Relaxed structures from a DFT study of the aqueous equilibrium [Ge(H2PO4)(OH)3(H2O)] + H3PO4 ⇌ [Ge(H2PO4)2(OH)2(H2O)] + H2O; ligand, in any protonation state: phosphate

They can include metastable forms and fragments. Learned potentials proposed many of the starting structures.

A dissolved species (1 Ge, 8 H, 11 O and 2 P atoms, singlet), relaxed in B3LYP-D4 in a continuum of water:
22
pbc="F F F"
Ge -0.486 -0.581 0.948
O -0.184 -1.304 -0.701
P -0.244 -0.573 -2.084
O -0.564 -1.659 -3.171
O -1.523 0.356 -2.047
O 1.013 0.126 -2.441
O 1.268 0.044 1.168
P 1.944 1.382 0.735
O 2.645 1.138 -0.647
O 0.985 2.521 0.772
O 3.221 1.572 1.647
O -0.417 -1.653 2.345
O -2.374 -1.434 0.733
O -1.301 0.986 0.715
H 3.038 1.931 2.534
H 0.425 -1.533 2.817
H -2.884 -1.088 -0.022
H -1.639 0.837 -1.191
H 2.038 0.76 -1.361
H -1.372 -2.186 -3.034
H -2.955 -1.357 1.512
H -0.634 1.716 0.775

A dissolved species (1 Ge, 10 H, 12 O and 2 P atoms, singlet), relaxed in B3LYP-D4 in a continuum of water:
25
pbc="F F F"
Ge -0.247 0.228 0.223
O 0.383 0.315 -1.554
P 1.363 1.284 -2.256
O 0.502 2.645 -2.232
O 1.796 0.891 -3.609
O 2.59 1.52 -1.292
O 0.473 -1.507 0.387
P -0.269 -2.753 0.945
O 0.75 -3.949 1.021
O -1.44 -3.136 0.109
O -0.635 -2.421 2.448
O -1.877 -0.607 -0.676
O -1.211 0.127 1.79
O -1.209 1.963 -0.218
O 1.205 1.141 0.883
H 0.955 3.447 -2.547
H 2.278 1.453 -0.337
H 1.54 -3.809 1.573
H -0.937 -1.469 2.497
H -2.717 -0.251 -0.336
H -1.905 -1.597 -0.525
H -0.876 0.773 2.434
H -0.745 2.498 -0.908
H -1.369 2.544 0.547
H 1.604 0.67 1.633

A dissolved species (1 Ge, 6 H, 10 O and 2 P atoms, singlet), relaxed in B3LYP-D4 in a continuum of water:
19
pbc="F F F"
Ge 1.198 0.485 -0.972
O -0.291 1.438 -0.708
P -1.591 1.279 0.166
O -2.357 0.023 -0.384
O -2.49 2.51 -0.188
O -1.305 1.236 1.62
O 1.41 -0.603 0.429
P 0.422 -1.573 1.189
O 1.299 -2.754 1.731
O 0.045 -0.857 2.528
O -0.729 -1.956 0.332
O 1.063 -0.574 -2.361
O 2.451 1.704 -0.972
H -2.716 2.638 -1.128
H -0.493 -0.026 2.35
H -1.868 -0.832 -0.183
H 1.069 -0.099 -3.21
H 1.582 -3.412 1.069
H 3.302 1.373 -1.309

A dissolved species (1 Ge, 8 H, 11 O and 2 P atoms, singlet), relaxed in B3LYP-D4 in a continuum of water:
22
pbc="F F F"
Ge -0.323 0.614 0.494
O -0.62 1.951 -1.015
P -0.452 1.555 -2.466
O -0.621 2.71 -3.493
O -1.498 0.452 -2.835
O 1.005 1.066 -2.726
O -0.112 -0.624 1.918
P 0.863 -1.787 2.142
O 2.082 -1.789 1.291
O 1.172 -1.685 3.697
O -0.038 -3.082 1.938
O -1.639 -0.33 -0.297
O -0.704 1.898 1.653
O 1.329 0.422 -0.19
H 1.394 0.728 -1.86
H -1.74 -1.214 0.092
H 1.795 -0.353 0.204
H -1.527 3.039 -3.645
H 1.832 -2.32 4.027
H -1.746 -0.06 -2.008
H -0.907 2.729 1.194
H 0.455 -3.92 1.886

A dissolved species with 12 outer waters (1 Ge, 32 H, 23 O and 2 P atoms, singlet), relaxed in B3LYP-D4 in a continuum of water:
58
pbc="F F F"
Ge -0.505 -0.822 0.881
O -0.119 -2.119 -0.341
P 0.241 -2.073 -1.859
O -0.139 -3.502 -2.338
O -0.756 -1.082 -2.56
O 1.67 -1.699 -2.124
O 1.299 -0.201 0.863
P 2.087 0.908 0.129
O 3.021 0.2 -0.92
O 1.158 1.914 -0.504
O 3.108 1.537 1.121
O -0.384 -1.278 2.587
O -2.329 -1.569 0.927
O -1.193 0.697 0.239
H 2.699 2.136 1.876
H 0.524 -1.108 2.963
H -2.799 -1.478 0.036
H -0.411 -0.106 -2.711
H 2.543 -0.544 -1.407
H 0.102 -3.734 -3.322
H -2.933 -1.199 1.648
H -0.465 1.276 -0.088
O -1.679 0.694 4.112
H -1.225 -0.023 3.613
H -1.826 1.403 3.441
O -2.052 2.517 2.071
H -1.892 1.832 1.375
H -2.955 2.836 1.925
O 0.193 3.956 1.18
H -0.648 3.569 1.51
H 0.505 3.312 0.508
O 2.043 -0.184 -4.395
H 2.972 0.011 -4.591
H 2.048 -0.784 -3.613
O 0.142 1.24 -2.981
H 0.905 0.986 -3.548
H 0.539 1.549 -2.131
O 0.515 -1.742 -6.061
H 0.896 -1.79 -6.951
H 1.115 -1.145 -5.551
O 2.096 3.029 2.891
H 1.644 2.52 3.605
H 1.368 3.455 2.367
O -3.867 -0.607 2.828
H -3.25 -0.158 3.447
H -4.279 -1.315 3.348
O 0.405 -4.083 -4.744
H 0.481 -3.238 -5.27
H 1.274 -4.509 -4.809
O 1.992 -0.715 3.761
H 1.69 0.098 4.231
H 2.492 -0.385 2.998
O 0.854 1.541 4.869
H -0.098 1.313 4.727
H 0.937 1.803 5.798
O -3.348 -1.369 -1.48
H -2.518 -1.195 -1.976
H -3.889 -0.573 -1.601

A dissolved species with 12 outer waters (1 Ge, 34 H, 24 O and 2 P atoms, singlet), relaxed in B3LYP-D4 in a continuum of water:
61
pbc="F F F"
Ge -0.694 0.214 -0.245
O -0.876 0.995 -2.051
P -0.714 0.197 -3.342
O -0.995 1.012 -4.606
O -1.713 -1.003 -3.337
O 0.759 -0.342 -3.413
O -0.483 -0.37 1.552
P 0.514 -1.307 2.292
O 1.23 -2.229 1.342
O 1.509 -0.433 3.127
O -0.318 -2.033 3.392
O -1.679 -1.309 -0.794
O -2.174 1.158 0.309
O 0.897 -0.559 -0.846
H 1.043 -0.569 -2.466
H -2.538 -1.339 -0.33
H 1.125 -1.33 -0.284
H -0.544 1.993 -4.652
H 2.404 -0.182 2.676
H -1.848 -1.287 -2.356
H -2.558 1.627 -0.447
H -1.309 -2.273 3.147
O 0.373 1.876 0.146
H 0.16 2.338 1.024
H 1.363 1.731 0.101
O 3.941 -2.537 1.353
H 2.953 -2.505 1.315
H 4.224 -2.723 0.445
O 2.896 1.197 -0.312
H 3.134 1.737 -1.106
H 2.378 0.432 -0.655
O 3.761 0.117 2.051
H 4.013 -0.796 1.771
H 3.572 0.589 1.206
O 3.229 2.787 -2.513
H 3.194 2.264 -3.329
H 2.331 3.183 -2.426
O -1.807 1.187 3.486
H -2.742 1.352 3.295
H -1.509 0.58 2.775
O -2.403 -4.827 1.25
H -2.037 -5.593 1.717
H -1.662 -4.488 0.679
O -3.816 -0.824 1.131
H -3.351 0.026 0.923
H -4.764 -0.65 1.041
O -0.472 -3.713 -0.29
H 0.206 -3.368 0.331
H -0.937 -2.882 -0.557
O -0.007 3.274 -4.634
H 0.836 3.291 -5.114
H 0.218 3.476 -3.686
O 0.651 3.73 -2.05
H 0.38 3.114 -1.336
H 0.573 4.622 -1.679
O -2.696 -2.645 2.846
H -3.116 -1.965 2.265
H -2.638 -3.465 2.29
O -0.121 3.054 2.413
H -0.556 3.912 2.289
H -0.787 2.483 2.874
